Relaxed structures from a DFT study of atomic F adsorbed on 4H-SiC(0001), with one OH on each top Si atom

They can include metastable forms and reference structures, such as a clean host or a free molecule. Learned potentials proposed many of the starting structures, and made any amorphous part.

A slab (C48FH24O12Si48, net moment 1 μB), relaxed in r2SCAN+rVV10 with the first 36 atoms held:
133
Lattice="10.6518 0 0 -5.3259 9.2248 0 0 0 28" pbc="T T F"
H 0 0 5
H 5.326 0 5
H 2.663 1.538 5
H 7.989 1.538 5
H 0 3.075 5
H 5.326 3.075 5
H -2.663 4.613 5
H 2.663 4.613 5
H 0 6.15 5
H 5.326 6.15 5
H -2.663 7.688 5
H 2.663 7.688 5
C 0 0 6.098
C 5.326 0 6.098
C 2.663 1.537 6.098
C 7.989 1.537 6.098
C 0 3.075 6.098
C 5.326 3.075 6.098
C -2.663 4.612 6.098
C 2.663 4.612 6.098
C 0 6.15 6.098
C 5.326 6.15 6.098
C -2.663 7.687 6.098
C 2.663 7.687 6.098
Si 3.551 0 6.729
Si 8.877 0 6.729
Si 0.888 1.537 6.729
Si 6.213 1.537 6.729
Si -1.775 3.075 6.729
Si 3.551 3.075 6.729
Si 0.888 4.612 6.729
Si 6.213 4.612 6.729
Si -1.775 6.15 6.729
Si 3.551 6.15 6.729
Si -4.438 7.687 6.729
Si 0.888 7.687 6.729
C 3.55 0 8.614
C 8.874 0.001 8.617
C 0.886 1.536 8.615
C 6.212 1.537 8.617
C 3.55 3.076 8.616
C 8.874 3.075 8.615
C 0.886 4.611 8.614
C 6.212 4.612 8.617
C -1.777 6.15 8.616
C 3.549 6.152 8.615
C 0.886 7.686 8.616
C 6.211 7.687 8.615
Si 5.323 -0.001 9.248
Si 10.648 -0.001 9.25
Si 2.662 1.537 9.246
Si -0.003 3.073 9.246
Si 2.661 4.615 9.247
Si -0.002 6.148 9.248
Si 5.324 6.149 9.249
Si -2.666 7.688 9.247
Si 2.661 7.688 9.25
Si 7.986 1.539 9.252
Si 5.325 3.074 9.252
Si 7.986 4.611 9.25
C 2.666 1.538 11.125
C 7.989 1.541 11.134
C 0.001 3.071 11.123
C 5.328 3.073 11.135
C -2.663 4.612 11.13
C 2.664 4.618 11.125
C 0 6.146 11.128
C 5.328 6.149 11.129
C -2.664 7.691 11.126
C 2.663 7.689 11.13
C 0 9.222 11.128
C 5.324 9.222 11.13
Si 1.77 0.005 11.771
Si 7.097 0.002 11.775
Si 4.437 1.534 11.777
Si 9.761 1.536 11.779
Si 1.774 3.078 11.762
Si 7.1 3.077 11.79
Si -0.89 4.604 11.774
Si 4.436 4.611 11.776
Si -3.551 6.151 11.773
Si 1.771 6.153 11.776
Si -0.892 7.682 11.768
Si 4.435 7.682 11.778
C 1.791 3.086 13.629
C -0.883 7.676 13.648
C 1.781 0.014 13.654
C 7.103 0.005 13.652
C -0.879 1.534 13.659
C 4.449 1.529 13.664
C 7.111 3.082 13.68
C -0.878 4.596 13.652
C 4.446 4.61 13.655
C -3.54 6.159 13.651
C 1.78 6.161 13.662
C 4.443 7.678 13.662
Si 8.008 1.532 14.324
Si 2.685 1.56 14.283
Si 0.043 3.066 14.301
Si 5.347 3.073 14.307
Si -2.64 4.63 14.316
Si 2.685 4.625 14.294
Si 0.017 6.135 14.285
Si 5.348 6.147 14.302
Si -2.641 7.701 14.28
Si 2.681 7.703 14.304
Si -5.306 9.218 14.294
Si 0.022 9.211 14.293
O 7.971 1.378 15.918
O 2.759 1.637 15.918
O 0.241 3.022 15.904
O 5.37 3.126 15.936
O 2.742 4.643 15.919
O -2.648 4.788 15.919
O 0.091 6.091 15.922
O 5.349 6.22 15.926
O -2.503 7.787 15.912
O 2.742 7.766 15.934
O -5.187 9.136 15.925
O 0.077 9.138 15.924
H 1.957 2.022 16.315
H 2.044 8.302 16.342
H -0.727 8.788 16.337
H 4.577 2.788 16.377
H 1.948 4.969 16.364
H 5.6 5.408 16.387
H -0.748 5.881 16.36
H -3.328 7.983 16.381
H 4.674 8.797 16.372
H 8.319 2.047 16.589
H -0.527 3.031 16.581
H -2.315 4.082 16.583
F -1.698 3.098 17.395

A slab (C48FH24O12Si48, net moment 1 μB), relaxed in r2SCAN+rVV10 with the first 36 atoms held:
133
Lattice="10.6518 0 0 -5.3259 9.2248 0 0 0 28" pbc="T T F"
H 0 0 5
H 5.326 0 5
H 2.663 1.538 5
H 7.989 1.538 5
H 0 3.075 5
H 5.326 3.075 5
H -2.663 4.613 5
H 2.663 4.613 5
H 0 6.15 5
H 5.326 6.15 5
H -2.663 7.688 5
H 2.663 7.688 5
C 0 0 6.098
C 5.326 0 6.098
C 2.663 1.537 6.098
C 7.989 1.537 6.098
C 0 3.075 6.098
C 5.326 3.075 6.098
C -2.663 4.612 6.098
C 2.663 4.612 6.098
C 0 6.15 6.098
C 5.326 6.15 6.098
C -2.663 7.687 6.098
C 2.663 7.687 6.098
Si 3.551 0 6.729
Si 8.877 0 6.729
Si 0.888 1.537 6.729
Si 6.213 1.537 6.729
Si -1.775 3.075 6.729
Si 3.551 3.075 6.729
Si 0.888 4.612 6.729
Si 6.213 4.612 6.729
Si -1.775 6.15 6.729
Si 3.551 6.15 6.729
Si -4.438 7.687 6.729
Si 0.888 7.687 6.729
C 3.548 0.002 8.615
C 8.875 0 8.617
C 0.885 1.537 8.617
C 6.213 1.537 8.614
C -1.776 3.076 8.617
C 3.549 3.076 8.616
C 0.886 4.611 8.617
C 6.212 4.613 8.614
C 3.548 6.149 8.616
C -1.776 6.152 8.616
C 0.887 7.686 8.615
C 6.211 7.688 8.615
Si 7.988 1.539 9.249
Si 5.324 3.074 9.245
Si 7.986 4.614 9.247
Si -0.001 6.148 9.249
Si 5.323 6.15 9.246
Si -2.666 7.69 9.247
Si 2.661 7.687 9.249
Si -0.002 9.223 9.245
Si 10.649 0 9.251
Si 2.659 1.541 9.25
Si -0.001 3.074 9.254
Si 2.659 4.612 9.253
C 2.662 1.543 11.131
C 7.99 1.54 11.129
C 0.002 3.072 11.138
C 5.328 3.072 11.122
C -2.664 4.617 11.125
C 2.661 4.613 11.135
C 0.002 6.146 11.13
C 5.326 6.149 11.124
C -2.664 7.693 11.126
C 2.664 7.687 11.13
C -5.326 9.224 11.133
C 0.001 9.219 11.121
Si 1.774 0.008 11.776
Si 7.097 0.002 11.768
Si 4.437 1.532 11.764
Si 9.76 1.535 11.784
Si 1.773 3.078 11.796
Si 7.099 3.08 11.77
Si -0.893 4.609 11.775
Si 4.436 4.609 11.767
Si -3.554 6.157 11.768
Si 1.773 6.152 11.785
Si -0.891 7.682 11.768
Si 4.436 7.685 11.774
C 7.109 0.004 13.644
C 4.454 1.52 13.635
C 4.452 4.6 13.639
C -3.544 6.167 13.65
C -0.881 7.672 13.648
C 1.787 0.016 13.658
C 9.768 1.529 13.67
C 1.784 3.08 13.689
C 7.112 3.087 13.653
C -0.889 4.605 13.65
C 1.785 6.154 13.673
C 4.45 7.678 13.66
Si 2.705 1.545 14.32
Si 8.004 1.545 14.301
Si 0.012 3.074 14.337
Si 5.351 3.053 14.275
Si -2.644 4.628 14.292
Si 2.702 4.615 14.328
Si 0.017 6.127 14.303
Si 5.35 6.129 14.281
Si -2.64 7.703 14.285
Si 2.689 7.698 14.293
Si -5.297 9.22 14.292
Si 0.026 9.203 14.277
O 2.901 1.532 15.922
O 8.028 1.53 15.925
O 5.455 2.959 15.91
O -0.112 3.145 15.924
O -2.607 4.711 15.923
O 2.901 4.693 15.926
O 5.441 6.043 15.915
O 0.046 6.125 15.93
O -2.564 7.773 15.921
O 2.814 7.772 15.92
O 0.123 9.117 15.911
O -5.151 9.178 15.922
H 4.679 2.538 16.317
H 7.255 5.11 16.321
H 4.633 5.688 16.327
H -3.327 8.205 16.338
H -0.682 8.783 16.337
H 7.287 1.97 16.363
H -0.609 5.558 16.363
H 1.996 7.988 16.391
H 4.679 9.095 16.426
H 2.379 2.1 16.604
H 0.627 3.087 16.614
H 2.412 4.125 16.612
F 1.809 3.08 17.434

A slab (C48H24O12Si48), relaxed in r2SCAN+rVV10 with the first 36 atoms held:
132
Lattice="10.6518 0 0 -5.3259 9.2248 0 0 0 28" pbc="T T F"
H 0 0 5
H 5.326 0 5
H 2.663 1.538 5
H 7.989 1.538 5
H 0 3.075 5
H 5.326 3.075 5
H -2.663 4.613 5
H 2.663 4.613 5
H 0 6.15 5
H 5.326 6.15 5
H -2.663 7.688 5
H 2.663 7.688 5
C 0 0 6.098
C 5.326 0 6.098
C 2.663 1.537 6.098
C 7.989 1.537 6.098
C 0 3.075 6.098
C 5.326 3.075 6.098
C -2.663 4.612 6.098
C 2.663 4.612 6.098
C 0 6.15 6.098
C 5.326 6.15 6.098
C -2.663 7.687 6.098
C 2.663 7.687 6.098
Si 3.551 0 6.729
Si 8.877 0 6.729
Si 0.888 1.537 6.729
Si 6.213 1.537 6.729
Si -1.775 3.075 6.729
Si 3.551 3.075 6.729
Si 0.888 4.612 6.729
Si 6.213 4.612 6.729
Si -1.775 6.15 6.729
Si 3.551 6.15 6.729
Si -4.438 7.687 6.729
Si 0.888 7.687 6.729
C 3.551 0 8.615
C 8.876 0.001 8.617
C 0.888 1.537 8.617
C 6.213 1.537 8.617
C -1.774 3.075 8.617
C 3.551 3.076 8.617
C 0.888 4.612 8.618
C 6.215 4.612 8.617
C 3.551 6.15 8.616
C -1.775 6.15 8.617
C -4.439 7.687 8.617
C 0.888 7.685 8.617
Si -0.001 0.001 9.245
Si 2.664 1.538 9.245
Si 7.988 1.539 9.246
Si 0.002 3.074 9.248
Si 5.327 3.076 9.246
Si -2.661 4.612 9.247
Si 2.663 4.614 9.247
Si 0 6.149 9.248
Si 5.326 6.149 9.246
Si -2.663 7.688 9.244
Si 2.664 7.687 9.246
Si 0 9.223 9.244
C -0.002 0.002 11.127
C 2.666 1.539 11.126
C 7.987 1.541 11.129
C 0.004 3.073 11.133
C 5.326 3.076 11.13
C -2.66 4.613 11.131
C 2.662 4.616 11.132
C -0.001 6.147 11.133
C 5.326 6.147 11.129
C -2.664 7.69 11.125
C 2.666 7.687 11.128
C 0.001 9.22 11.125
Si 1.773 0.004 11.759
Si 7.102 0 11.761
Si 4.443 1.533 11.758
Si 9.761 1.539 11.766
Si 1.782 3.075 11.766
Si 7.101 3.078 11.768
Si -0.885 4.606 11.771
Si 4.436 4.61 11.767
Si -3.55 6.152 11.759
Si 1.774 6.155 11.766
Si -0.891 7.685 11.764
Si 4.442 7.687 11.763
C 1.77 0.008 13.646
C 7.103 0.001 13.645
C 4.448 1.528 13.643
C -3.547 6.154 13.646
C 9.757 1.54 13.656
C 1.792 3.078 13.661
C 7.101 3.086 13.662
C -0.879 4.597 13.669
C 4.435 4.607 13.666
C 1.771 6.162 13.662
C -0.895 7.68 13.657
C 4.447 7.683 13.655
Si 10.644 0.004 14.264
Si 2.676 1.535 14.256
Si 7.985 1.542 14.273
Si 0.017 3.055 14.279
Si 5.332 3.062 14.264
Si -2.653 4.621 14.27
Si 2.661 4.627 14.268
Si -0.005 6.143 14.266
Si 5.34 6.143 14.254
Si -2.669 7.698 14.262
Si 2.668 7.695 14.262
Si 0.002 9.216 14.264
O 5.262 0.022 15.911
O 8.028 1.507 15.915
O 2.711 1.594 15.911
O 0.078 2.935 15.925
O 5.427 3.011 15.913
O -2.552 4.696 15.915
O 2.66 4.664 15.928
O 0.052 6.133 15.923
O 5.495 6.119 15.906
O 2.654 7.618 15.911
O -2.643 7.758 15.914
O 5.251 9.201 15.914
H 3.01 0.759 16.304
H -0.087 0.87 16.296
H 7.231 1.86 16.335
H 4.62 2.692 16.342
H 0.937 3.174 16.302
H 7.268 4.945 16.343
H 2.094 5.363 16.291
H -0.749 5.748 16.317
H -3.515 7.647 16.318
H 0.089 8.386 16.325
H 3.092 8.37 16.334
H 4.673 5.945 16.383
